Relaxed structures from a DFT study of W on Al's site in Al7BN8 (Cm)

They can include metastable forms and reference structures, such as a clean host or a free molecule. Learned potentials proposed many of the starting structures, and made any amorphous part.

A periodic cell (Al41B6N48W, charge -1, atomic moments summing to 1.7 μB), relaxed in r2SCAN:
96
Lattice="9.7657 0 0.0055 4.8829 -9.1373 0.0027 -0.0177 0 -10.5579" pbc="T T T"
Al 4.989 -6.076 -10.534
N 12.879 -6.095 -10.524
N 7.997 -3.032 -10.527
Al 9.872 -3.049 -10.53
N 7.924 -9.131 -10.439
Al 2.468 -4.602 -9.654
Al 7.351 -4.526 -9.651
N 5.473 -7.616 -9.621
Al 7.354 -7.623 -9.618
Al 12.26 -7.577 -9.611
N 10.377 -7.544 -9.567
N 10.353 -4.598 -9.637
N 5.47 -4.527 -9.641
N 5.494 -1.581 -9.572
Al 2.472 -1.504 -9.622
Al 7.377 -1.55 -9.614
N 10.356 -1.508 -9.618
Al 4.933 -4.563 -7.865
Al 9.818 -4.562 -7.862
N 7.895 -7.725 -7.768
Al 4.939 -7.593 -7.848
Al 9.809 -7.627 -7.83
N 12.792 -7.487 -7.768
N 3.015 -4.696 -7.804
N 7.899 -4.431 -7.801
N 7.909 -1.641 -7.772
Al 4.927 -1.498 -7.835
Al 9.821 -1.532 -7.845
N 3.013 -1.402 -7.771
N 5.682 -9.131 -7.01
B 7.316 -9.133 -6.984
N 10.404 -9.131 -6.965
Al 12.242 -9.133 -6.958
N 5.518 -6.072 -6.994
Al 7.359 -6.07 -6.981
N 10.57 -6.084 -6.997
B 12.196 -6.091 -6.98
Al 2.476 -3.057 -6.983
N 10.402 -3.052 -6.99
N 5.687 -3.04 -7.001
B 7.314 -3.037 -6.984
N 7.849 -9.132 -5.388
N 12.721 -6.092 -5.386
N 7.839 -3.036 -5.389
Al 4.984 -9.132 -5.253
Al 9.748 -9.132 -5.252
Al 4.854 -6.083 -5.278
N 8.002 -6.062 -5.266
N 3.121 -3.064 -5.269
Al 9.736 -3.043 -5.274
N 12.871 -9.132 -5.23
Al 9.875 -6.08 -5.246
Al 4.993 -3.045 -5.25
N 5.489 -7.58 -4.39
Al 7.354 -7.556 -4.394
N 5.48 -4.592 -4.354
Al 7.36 -4.587 -4.357
Al 2.478 -4.538 -4.359
N 10.363 -4.532 -4.351
Al 2.47 -1.571 -4.396
N 10.371 -1.545 -4.387
N 10.345 -7.623 -4.343
Al 12.241 -7.642 -4.331
N 5.464 -1.503 -4.345
Al 7.36 -1.485 -4.333
Al 5.06 -7.611 -2.582
Al 9.73 -7.622 -2.563
N 7.815 -7.373 -2.566
Al 9.823 -4.588 -2.572
Al 4.94 -4.535 -2.575
N 2.932 -1.752 -2.569
Al 4.847 -1.504 -2.567
Al 9.944 -1.512 -2.578
N 12.928 -7.717 -2.53
N 7.91 -4.657 -2.521
N 3.029 -4.47 -2.523
N 8.047 -1.411 -2.532
N 10.943 -9.132 -2.028
B 12.42 -9.132 -1.826
B 7.303 -6.062 -1.753
B 2.422 -3.065 -1.75
N 5.627 -9.129 -1.711
Al 7.549 -9.131 -1.685
N 10.428 -6.105 -1.728
Al 12.277 -6.118 -1.702
N 5.693 -6.046 -1.727
N 10.576 -3.075 -1.722
N 5.546 -3.018 -1.729
Al 7.394 -3.009 -1.704
W 10.009 -9.129 -0.361
N 12.781 -9.132 -0.082
N 7.853 -6.077 -0.108
N 2.97 -3.051 -0.113
Al 4.934 -9.131 0
Al 9.747 -6.114 -0.006
Al 4.864 -3.011 -0.009

A periodic cell (Al41B6N48W, charge -3), relaxed in r2SCAN:
96
Lattice="9.7657 0 0.0055 4.8829 -9.1373 0.0027 -0.0177 0 -10.5579" pbc="T T T"
Al 4.838 -3.084 -10.551
N 12.895 -6.158 -10.508
Al 5.007 -6.129 -10.52
Al 9.722 -6.053 -10.55
N 8.013 -2.98 -10.509
Al 9.889 -3.009 -10.517
N 3.2 -0.001 -10.478
Al 9.659 0.001 -10.44
Al 7.44 -7.653 -9.619
N 5.567 -7.62 -9.635
Al 2.471 -4.647 -9.641
N 5.477 -4.578 -9.641
N 10.361 -4.56 -9.639
Al 7.354 -4.491 -9.637
Al 2.556 -1.487 -9.622
N 10.447 -1.517 -9.632
Al 12.281 -7.732 -9.522
N 10.354 -7.399 -9.528
N 5.475 -1.741 -9.531
Al 7.398 -1.407 -9.525
Al 4.853 -7.69 -7.902
Al 4.923 -4.61 -7.861
Al 9.807 -4.527 -7.858
Al 9.735 -1.449 -7.898
Al 9.84 -7.59 -7.801
N 3.011 -4.624 -7.798
N 7.896 -4.515 -7.794
Al 4.96 -1.55 -7.804
N 7.932 -7.758 -7.742
N 12.741 -7.28 -7.678
N 7.857 -1.857 -7.681
N 3.051 -1.382 -7.745
Al 7.447 0 -7.195
N 5.507 -6.135 -7.001
Al 7.344 -6.133 -6.974
N 10.55 -6.018 -6.967
B 12.201 -6.022 -6.969
N 5.67 -3.119 -6.968
B 7.317 -3.116 -6.971
Al 2.461 -3.006 -6.978
N 10.389 -3.001 -6.999
N 0.867 -0.001 -6.985
B 2.464 -0.001 -6.982
N 5.564 0 -7.003
N 12.743 -6.033 -5.36
N 7.86 -3.104 -5.364
N 3.017 -0.001 -5.36
Al 4.872 -6.106 -5.283
Al 9.754 -3.03 -5.28
Al 0.123 0.001 -5.277
Al 4.914 0 -5.291
N 8.015 0 -5.342
N 7.993 -6.094 -5.232
Al 9.867 -6.059 -5.244
Al 4.985 -3.078 -5.246
N 3.11 -3.043 -5.236
Al 7.384 -1.504 -4.452
N 5.514 -7.6 -4.358
Al 7.385 -7.598 -4.351
N 10.379 -7.612 -4.384
Al 12.266 -7.633 -4.45
Al 2.501 -1.54 -4.354
N 5.496 -1.524 -4.386
N 10.396 -1.537 -4.355
N 5.487 -4.613 -4.334
Al 7.367 -4.61 -4.33
Al 2.484 -4.527 -4.333
N 10.369 -4.524 -4.331
N 12.861 -7.704 -2.644
Al 4.993 -7.637 -2.574
Al 9.827 -7.594 -2.597
Al 4.96 -4.562 -2.559
Al 9.843 -4.574 -2.556
Al 4.943 -1.543 -2.598
Al 9.877 -1.5 -2.57
N 7.978 -1.435 -2.646
N 7.924 -7.492 -2.508
N 7.928 -4.683 -2.494
N 3.046 -4.456 -2.499
N 3.039 -1.647 -2.511
N 10.718 -9.136 -2
B 7.435 -0.002 -1.944
N 5.714 -6.087 -1.731
B 7.342 -6.072 -1.686
N 10.443 -6.099 -1.711
Al 12.293 -6.145 -1.683
B 2.46 -3.065 -1.69
N 5.56 -3.036 -1.713
Al 7.41 -2.994 -1.685
N 10.597 -3.048 -1.728
N 0.672 0 -1.667
Al 2.531 0 -1.614
N 7.829 -0.002 -0.446
N 7.862 -6.051 -0.136
N 2.979 -3.088 -0.139
W 5.541 -0.001 -0.008

A periodic cell (Al41B6N48W, charge -3, atomic moments summing to 1.5 μB), relaxed in r2SCAN:
96
Lattice="9.7657 0 0.0055 4.8829 -9.1373 0.0027 -0.0177 0 -10.5579" pbc="T T T"
W 10.394 -9.136 -10.533
N 12.903 -6.165 -10.505
Al 5.013 -6.13 -10.521
N 8.02 -2.974 -10.507
Al 9.895 -3.008 -10.518
N 3.199 -0.001 -10.494
Al 9.638 0.001 -10.419
Al 7.44 -7.657 -9.626
N 5.57 -7.62 -9.64
Al 2.478 -4.649 -9.64
N 5.485 -4.588 -9.638
Al 7.362 -4.49 -9.636
N 10.368 -4.55 -9.637
Al 2.558 -1.483 -9.628
N 10.452 -1.517 -9.638
Al 12.296 -7.729 -9.483
N 10.378 -7.358 -9.533
N 5.496 -1.778 -9.537
Al 7.412 -1.408 -9.487
Al 4.861 -7.693 -7.902
Al 4.932 -4.61 -7.858
Al 9.816 -4.528 -7.856
Al 9.743 -1.445 -7.9
N 7.945 -7.756 -7.757
Al 9.862 -7.609 -7.815
N 3.017 -4.626 -7.798
N 7.903 -4.513 -7.794
Al 4.981 -1.528 -7.818
N 3.064 -1.383 -7.76
N 12.746 -7.282 -7.665
N 7.861 -1.855 -7.67
Al 7.44 0 -7.183
N 5.514 -6.139 -7.003
Al 7.353 -6.135 -6.98
N 10.555 -6.019 -6.964
B 12.202 -6.021 -6.962
N 5.674 -3.119 -6.966
B 7.318 -3.117 -6.965
Al 2.47 -3.003 -6.983
N 10.396 -2.997 -7.001
N 0.878 -0.001 -6.987
B 2.473 -0.001 -6.994
N 5.567 0.001 -6.972
N 12.746 -6.032 -5.357
N 7.864 -3.105 -5.361
N 3.015 -0.001 -5.36
Al 4.874 -6.109 -5.285
Al 4.983 -3.082 -5.251
Al 9.757 -3.029 -5.283
Al 0.126 0 -5.278
Al 4.909 0 -5.273
N 8.018 0 -5.335
N 7.991 -6.094 -5.234
Al 9.866 -6.055 -5.249
N 3.109 -3.043 -5.237
Al 7.38 -1.506 -4.45
N 5.511 -7.601 -4.355
Al 7.383 -7.598 -4.352
N 10.377 -7.602 -4.388
Al 12.262 -7.632 -4.448
Al 2.499 -1.54 -4.356
N 5.495 -1.535 -4.391
N 10.394 -1.535 -4.352
N 5.486 -4.616 -4.337
Al 7.366 -4.611 -4.331
Al 2.483 -4.527 -4.334
N 10.369 -4.52 -4.334
N 12.848 -7.707 -2.639
Al 4.983 -7.639 -2.574
Al 9.821 -7.59 -2.605
Al 4.959 -4.568 -2.565
Al 9.842 -4.568 -2.562
Al 4.939 -1.547 -2.609
Al 9.866 -1.498 -2.57
N 7.965 -1.431 -2.64
N 7.917 -7.493 -2.508
N 7.926 -4.683 -2.493
N 3.044 -4.455 -2.497
N 3.034 -1.646 -2.512
N 5.792 0.001 -2.031
B 7.387 -0.002 -1.953
N 5.714 -6.09 -1.732
B 7.343 -6.072 -1.686
N 10.441 -6.092 -1.721
Al 12.29 -6.144 -1.681
B 2.46 -3.067 -1.689
N 5.557 -3.044 -1.723
Al 7.406 -2.995 -1.683
N 10.597 -3.045 -1.729
N 0.647 0.001 -1.653
Al 2.516 -0.001 -1.623
N 7.73 0 -0.445
N 7.872 -6.052 -0.134
N 2.989 -3.089 -0.137
Al 9.753 -6.033 -0.003
Al 4.87 -3.105 -0.005

A periodic cell (Al41B6N48W, charge -2, atomic moments summing to 0.9 μB), relaxed in r2SCAN:
96
Lattice="9.7657 0 0.0055 4.8829 -9.1373 0.0027 -0.0177 0 -10.5579" pbc="T T T"
W 10.378 -9.136 -10.517
N 12.903 -6.16 -10.506
Al 5.015 -6.117 -10.526
N 8.019 -2.977 -10.507
Al 9.896 -3.02 -10.522
N 3.213 -0.001 -10.485
Al 9.647 0.001 -10.433
Al 7.42 -7.654 -9.623
N 5.55 -7.618 -9.638
N 10.382 -7.405 -9.553
Al 2.48 -4.647 -9.638
N 5.485 -4.572 -9.632
N 10.367 -4.566 -9.631
Al 7.363 -4.492 -9.633
N 5.498 -1.733 -9.556
Al 2.537 -1.485 -9.626
N 10.431 -1.518 -9.634
Al 12.331 -7.721 -9.502
Al 7.445 -1.415 -9.505
Al 4.872 -7.674 -7.89
Al 4.929 -4.614 -7.852
Al 9.753 -1.463 -7.887
N 7.938 -7.749 -7.761
Al 9.846 -7.587 -7.799
N 3.018 -4.628 -7.797
N 7.904 -4.511 -7.793
Al 9.813 -4.525 -7.85
Al 4.965 -1.551 -7.802
N 3.057 -1.391 -7.764
N 12.752 -7.287 -7.673
N 7.865 -1.851 -7.677
Al 7.447 -0.001 -7.172
N 5.517 -6.136 -6.997
Al 7.355 -6.127 -6.97
N 10.559 -6.024 -6.976
B 12.21 -6.02 -6.962
N 5.677 -3.114 -6.977
B 7.325 -3.119 -6.964
Al 2.471 -3.012 -6.974
N 10.399 -3.002 -6.994
N 0.864 0 -6.993
B 2.467 -0.002 -6.995
N 5.566 0.001 -7.016
N 12.745 -6.034 -5.362
N 7.862 -3.103 -5.364
N 3.011 -0.001 -5.379
Al 4.873 -6.104 -5.278
Al 4.989 -3.079 -5.25
Al 9.756 -3.033 -5.275
Al 0.124 0 -5.275
Al 4.908 0 -5.3
N 8.016 0 -5.338
N 7.998 -6.097 -5.23
Al 9.872 -6.059 -5.249
N 3.115 -3.041 -5.233
N 5.51 -7.601 -4.355
Al 7.381 -7.601 -4.356
N 10.382 -7.617 -4.396
Al 12.268 -7.631 -4.447
Al 2.497 -1.538 -4.359
N 5.499 -1.52 -4.397
Al 7.386 -1.506 -4.449
N 10.392 -1.535 -4.351
N 5.49 -4.611 -4.336
Al 7.371 -4.61 -4.331
Al 2.488 -4.528 -4.333
N 10.373 -4.526 -4.333
N 12.843 -7.714 -2.632
Al 4.982 -7.635 -2.573
Al 9.818 -7.587 -2.622
Al 4.959 -4.564 -2.565
Al 9.842 -4.572 -2.562
Al 4.934 -1.551 -2.625
Al 9.866 -1.502 -2.57
N 7.961 -1.424 -2.633
N 7.918 -7.495 -2.507
N 7.925 -4.689 -2.49
N 3.042 -4.45 -2.494
N 3.034 -1.646 -2.511
N 5.782 0.001 -1.984
B 7.393 -0.002 -1.949
N 5.715 -6.086 -1.732
B 7.341 -6.073 -1.685
N 10.438 -6.104 -1.718
Al 12.29 -6.14 -1.684
B 2.459 -3.066 -1.688
N 5.554 -3.033 -1.72
Al 7.406 -3 -1.686
N 10.597 -3.049 -1.729
N 5.53 -9.136 -1.648
Al 2.516 -0.002 -1.628
N 7.733 0.001 -0.43
N 7.869 -6.059 -0.124
N 2.985 -3.081 -0.127
Al 9.747 -6.033 -0.005
Al 4.863 -3.105 -0.007

A periodic cell (Al41B6N48W, atomic moments summing to 0.9 μB), relaxed in r2SCAN:
96
Lattice="9.7657 0 0.0055 4.8829 -9.1373 0.0027 -0.0177 0 -10.5579" pbc="T T T"
Al 4.993 -6.123 -10.541
N 12.882 -6.112 -10.535
N 8 -3.037 -10.537
Al 9.876 -3.025 -10.538
N 3.165 -0.006 -10.483
W 5.378 -0.005 -10.496
Al 2.457 -4.622 -9.652
N 5.475 -7.661 -9.638
Al 7.375 -7.659 -9.635
Al 12.234 -7.577 -9.595
N 10.34 -7.398 -9.565
N 5.466 -4.585 -9.644
N 10.349 -4.562 -9.642
Al 7.34 -4.528 -9.649
N 5.46 -1.749 -9.568
Al 7.353 -1.572 -9.598
Al 2.492 -1.49 -9.638
N 10.357 -1.486 -9.635
Al 4.949 -7.608 -7.857
Al 4.934 -4.59 -7.866
Al 9.817 -4.558 -7.863
Al 9.831 -1.54 -7.853
N 7.891 -7.742 -7.779
Al 9.793 -7.599 -7.812
N 12.8 -7.481 -7.777
N 3.016 -4.7 -7.807
N 7.901 -4.45 -7.804
N 7.916 -1.669 -7.78
Al 4.911 -1.549 -7.815
N 3.01 -1.409 -7.782
N 5.526 -6.093 -6.995
Al 7.362 -6.091 -6.977
N 10.575 -6.076 -6.996
B 12.209 -6.084 -6.989
Al 2.478 -3.059 -6.979
N 5.692 -3.07 -6.999
B 7.327 -3.065 -6.991
N 10.408 -3.054 -6.992
N 0.809 -0.005 -7.017
B 2.433 -0.006 -6.994
N 5.513 -0.005 -7.014
Al 7.358 -0.006 -7.014
N 12.741 -6.087 -5.4
N 7.858 -3.063 -5.404
N 2.976 -0.006 -5.4
Al 4.873 -6.098 -5.28
N 8.009 -6.095 -5.252
Al 9.884 -6.082 -5.252
N 3.126 -3.054 -5.254
Al 5.001 -3.066 -5.255
Al 9.756 -3.05 -5.277
Al 0.115 -0.005 -5.269
Al 4.873 -0.005 -5.283
N 8.002 -0.006 -5.28
N 5.5 -7.598 -4.373
Al 7.375 -7.594 -4.369
N 10.375 -7.636 -4.375
Al 12.259 -7.645 -4.395
N 5.492 -4.606 -4.354
Al 7.371 -4.608 -4.361
Al 2.489 -4.542 -4.364
N 10.375 -4.542 -4.351
Al 2.492 -1.556 -4.372
N 10.382 -1.55 -4.37
N 5.493 -1.511 -4.377
Al 7.376 -1.504 -4.397
N 12.844 -7.739 -2.568
Al 4.988 -7.632 -2.596
Al 9.819 -7.596 -2.603
Al 4.954 -4.567 -2.584
Al 9.836 -4.581 -2.581
Al 4.936 -1.552 -2.605
Al 9.871 -1.517 -2.592
N 7.962 -1.411 -2.57
N 7.917 -7.5 -2.52
N 7.918 -4.694 -2.518
N 3.037 -4.455 -2.52
N 3.034 -1.65 -2.523
N 5.82 -0.005 -1.897
B 7.415 -0.006 -1.875
N 5.702 -6.096 -1.743
B 7.324 -6.086 -1.712
N 10.423 -6.102 -1.718
Al 12.271 -6.115 -1.705
B 2.442 -3.065 -1.715
N 10.586 -3.051 -1.74
N 5.541 -3.046 -1.721
Al 7.388 -3.035 -1.707
N 0.674 -0.005 -1.711
Al 2.536 -0.006 -1.657
N 7.793 -0.006 -0.206
N 7.831 -6.081 -0.131
N 2.949 -3.069 -0.134
Al 9.709 -6.021 -0.021
Al 4.827 -3.126 -0.024
Al 9.737 -0.005 -0.004

A periodic cell (Al41B6N48W, charge +2, atomic moments summing to 0.9 μB), relaxed in r2SCAN:
96
Lattice="9.7657 0 0.0055 4.8829 -9.1373 0.0027 -0.0177 0 -10.5579" pbc="T T T"
Al 5.006 -6.101 -10.547
N 12.891 -6.082 -10.542
N 8.009 -3.065 -10.544
Al 9.889 -3.044 -10.543
N 3.183 -0.006 -10.515
W 5.166 -0.001 -10.523
N 5.464 -7.656 -9.639
Al 7.34 -7.627 -9.618
N 10.372 -7.499 -9.621
Al 12.323 -7.533 -9.601
Al 2.471 -4.605 -9.64
N 5.477 -4.562 -9.636
N 10.36 -4.584 -9.634
Al 7.353 -4.543 -9.636
N 5.49 -1.645 -9.625
Al 7.44 -1.614 -9.603
Al 2.457 -1.522 -9.622
N 10.345 -1.488 -9.636
Al 4.936 -4.597 -7.855
Al 9.819 -4.549 -7.853
N 7.911 -7.738 -7.805
Al 4.951 -7.612 -7.841
Al 9.807 -7.601 -7.792
N 12.796 -7.494 -7.786
N 3.022 -4.706 -7.803
N 7.905 -4.443 -7.8
N 7.912 -1.656 -7.787
Al 4.926 -1.545 -7.795
Al 9.833 -1.534 -7.838
N 3.029 -1.412 -7.808
N 5.534 -6.099 -6.995
Al 7.369 -6.084 -6.975
N 10.582 -6.081 -7.016
B 12.213 -6.078 -6.984
Al 2.486 -3.064 -6.977
N 5.699 -3.064 -7.018
B 7.33 -3.072 -6.986
N 10.417 -3.047 -6.992
N 0.822 -0.004 -7.016
B 2.438 -0.006 -6.986
N 5.532 -0.004 -7.023
Al 7.378 -0.005 -6.98
N 12.738 -6.091 -5.401
N 7.855 -3.058 -5.402
N 2.978 -0.006 -5.415
Al 4.871 -6.098 -5.28
N 8.017 -6.099 -5.256
Al 9.891 -6.08 -5.26
Al 5.009 -3.067 -5.261
N 3.135 -3.049 -5.259
Al 9.754 -3.049 -5.277
Al 0.121 -0.005 -5.26
Al 4.875 -0.005 -5.288
N 8.012 -0.005 -5.262
N 5.49 -7.596 -4.361
Al 7.364 -7.589 -4.385
N 10.379 -7.642 -4.38
Al 12.263 -7.647 -4.384
N 5.494 -4.605 -4.36
Al 7.373 -4.611 -4.369
Al 2.491 -4.538 -4.373
N 10.377 -4.543 -4.358
Al 2.481 -1.56 -4.388
N 10.373 -1.55 -4.358
N 5.497 -1.504 -4.382
Al 7.38 -1.501 -4.385
Al 4.968 -7.629 -2.587
Al 9.802 -7.562 -2.639
Al 4.953 -4.571 -2.595
Al 9.835 -4.575 -2.593
Al 4.919 -1.585 -2.641
Al 9.853 -1.518 -2.585
N 12.811 -7.76 -2.525
N 7.91 -7.501 -2.524
N 7.917 -4.704 -2.518
N 3.035 -4.446 -2.521
N 3.026 -1.649 -2.527
N 7.931 -1.389 -2.526
N 5.749 -0.005 -1.836
B 7.392 -0.006 -1.825
N 5.704 -6.094 -1.743
B 7.322 -6.086 -1.73
N 10.42 -6.102 -1.723
Al 12.266 -6.098 -1.709
B 2.44 -3.064 -1.733
Al 7.383 -3.051 -1.712
N 10.587 -3.052 -1.739
N 5.537 -3.044 -1.725
N 0.655 -0.005 -1.696
Al 2.496 -0.006 -1.725
N 7.847 -6.104 -0.117
N 2.966 -3.045 -0.121
N 7.75 -0.005 -0.099
Al 9.724 -6.01 -0.035
Al 4.841 -3.136 -0.037
Al 9.73 -0.003 0.006

A periodic cell (Al41B6N48W, charge +3), relaxed in r2SCAN:
96
Lattice="9.7657 0 0.0055 4.8829 -9.1373 0.0027 -0.0177 0 -10.5579" pbc="T T T"
N 12.917 -6.097 -10.543
N 8.027 -3.027 -10.549
Al 9.901 -3.046 -10.546
N 3.172 -0.007 -10.54
W 7.459 -7.56 -9.697
N 10.405 -7.585 -9.675
Al 12.293 -7.589 -9.657
N 5.557 -7.625 -9.635
Al 2.504 -4.608 -9.64
N 10.385 -4.583 -9.625
N 5.514 -4.543 -9.641
Al 7.379 -4.443 -9.601
Al 2.476 -1.551 -9.613
N 5.478 -1.552 -9.626
Al 7.371 -1.553 -9.639
N 10.381 -1.488 -9.628
N 8.088 -7.328 -8.018
Al 9.989 -7.553 -7.875
Al 4.959 -4.574 -7.858
Al 9.795 -1.577 -7.863
Al 4.961 -7.626 -7.778
N 12.833 -7.523 -7.82
N 3.058 -4.715 -7.805
Al 9.844 -4.545 -7.848
N 7.927 -4.351 -7.788
N 7.902 -1.637 -7.802
Al 4.96 -1.508 -7.841
N 3.004 -1.418 -7.748
N 10.403 -9.106 -7.018
N 5.563 -6.095 -7.001
N 10.639 -6.054 -7.008
B 12.245 -6.052 -6.968
Al 7.381 -5.929 -6.962
Al 2.496 -3.126 -6.952
N 5.701 -3.038 -7.021
B 7.342 -3.013 -6.998
N 10.432 -3.046 -6.985
N 0.848 -0.069 -6.99
Al 7.374 -0.007 -6.987
B 2.313 -0.431 -6.774
N 12.759 -6.099 -5.405
N 7.865 -3.039 -5.403
N 2.953 -0.08 -5.426
Al 4.884 -6.092 -5.275
N 8.03 -6.101 -5.277
Al 9.909 -6.094 -5.263
Al 5.018 -3.054 -5.263
Al 9.761 -3.056 -5.268
Al 4.88 -0.018 -5.298
N 8.005 -0.009 -5.266
N 3.141 -3.073 -5.245
Al 0.094 -0.022 -5.22
N 10.364 -7.655 -4.382
Al 12.25 -7.655 -4.384
N 5.5 -7.603 -4.376
Al 7.367 -7.598 -4.424
Al 2.496 -4.558 -4.362
N 5.51 -4.6 -4.371
Al 7.385 -4.594 -4.388
N 10.383 -4.553 -4.359
N 5.49 -1.502 -4.372
Al 7.369 -1.497 -4.372
Al 2.491 -1.625 -4.323
N 10.384 -1.561 -4.344
Al 4.952 -7.635 -2.606
Al 9.853 -7.603 -2.607
N 7.919 -7.485 -2.556
Al 9.853 -4.581 -2.592
Al 4.956 -4.54 -2.606
Al 4.975 -1.543 -2.594
Al 9.839 -1.525 -2.577
N 12.809 -7.752 -2.536
N 7.921 -4.714 -2.546
N 3.045 -4.443 -2.517
N 3.055 -1.663 -2.503
N 7.928 -1.395 -2.527
B 7.312 -6.077 -1.922
N 5.728 -6.093 -1.777
Al 2.504 -0.016 -1.784
N 5.721 0 -1.771
B 7.354 -0.005 -1.774
N 5.561 -9.133 -1.716
N 10.442 -6.095 -1.736
Al 12.285 -6.101 -1.723
B 2.459 -3.065 -1.722
N 10.601 -3.05 -1.735
N 5.553 -3.049 -1.719
Al 7.388 -3.046 -1.713
N 7.915 -6.038 -0.154
N 2.994 -3.049 -0.104
N 7.875 -0.002 -0.122
Al 9.888 -6.058 -0.016
Al 5.013 -6.018 -0.042
Al 4.894 -3.041 -0.009
Al 9.749 -0.055 -0.035
Al 5.159 -0.018 -0.009
